Relaxed crystal structures

Zr16Ta8CuC16 (P-1), no spin, relaxed in r2SCAN:
{"group": "P-1", "cell": {"a": 6.605, "b": 10.063, "c": 9.058, "alpha": 90.03, "beta": 90.14, "gamma": 90.21}, "sites": [["Cu", "1a", 0, 0, 0], ["Zr", "2i", -0.0007, 0.3257, 0.2505], ["Zr", "2i", 0.2603, 0.8178, 0.0001], ["Zr", "2i", 0.4985, 0.3268, 0.7492], ["Zr", "2i", 0.748, 0.8211, 0.4995], ["Zr", "2i", -0.0007, 0.0039, 0.2741], ["Zr", "2i", 0.2491, 0.5034, 0.0003], ["Zr", "2i", 0.5002, 0.0043, 0.7459], ["Zr", "2i", 0.7508, 0.5038, 0.4998], ["Ta", "2i", 0.0007, 0.6904, 0.2505], ["Ta", "2i", 0.2497, 0.1947, 0], ["Ta", "2i", 0.5018, 0.6898, 0.7489], ["Ta", "2i", 0.7474, 0.1936, 0.5002], ["C", "2i", 0.9955, 0.6673, 0.0064], ["C", "2i", 0.2443, 0.1702, 0.7542], ["C", "2i", 0.4944, 0.6661, 0.5062], ["C", "2i", 0.7416, 0.1702, 0.2584], ["C", "2i", 0.0067, 0.6676, 0.4933], ["C", "2i", 0.256, 0.1697, 0.2461], ["C", "2i", 0.5067, 0.6641, 0.9925], ["C", "2i", 0.7543, 0.17, 0.7417]]}

Zr16Ta8AgC16 (P-1), no spin, relaxed in r2SCAN:
{"group": "P-1", "cell": {"a": 6.629, "b": 10.142, "c": 9.061, "alpha": 89.94, "beta": 90.16, "gamma": 90.13}, "sites": [["Ag", "1a", 0, 0, 0], ["Zr", "2i", -0.0008, 0.3241, 0.2509], ["Zr", "2i", 0.2666, 0.8107, -0.0004], ["Zr", "2i", 0.4993, 0.3266, 0.7476], ["Zr", "2i", 0.746, 0.8186, 0.4993], ["Zr", "2i", -0.0007, 0.0039, 0.2894], ["Zr", "2i", 0.2491, 0.5037, 0.0005], ["Zr", "2i", 0.5007, 0.0042, 0.743], ["Zr", "2i", 0.7517, 0.5034, 0.5002], ["Ta", "2i", 0.0007, 0.6922, 0.2505], ["Ta", "2i", 0.2572, 0.2024, 0.0006], ["Ta", "2i", 0.5008, 0.6897, 0.7464], ["Ta", "2i", 0.7482, 0.1942, 0.5004], ["C", "2i", 0.9948, 0.6668, 0.0065], ["C", "2i", 0.2438, 0.1701, 0.7552], ["C", "2i", 0.494, 0.6647, 0.5062], ["C", "2i", 0.7424, 0.17, 0.2588], ["C", "2i", 0.0061, 0.6663, 0.4929], ["C", "2i", 0.256, 0.1703, 0.246], ["C", "2i", 0.5066, 0.6596, 0.9926], ["C", "2i", 0.7555, 0.1693, 0.7426]]}
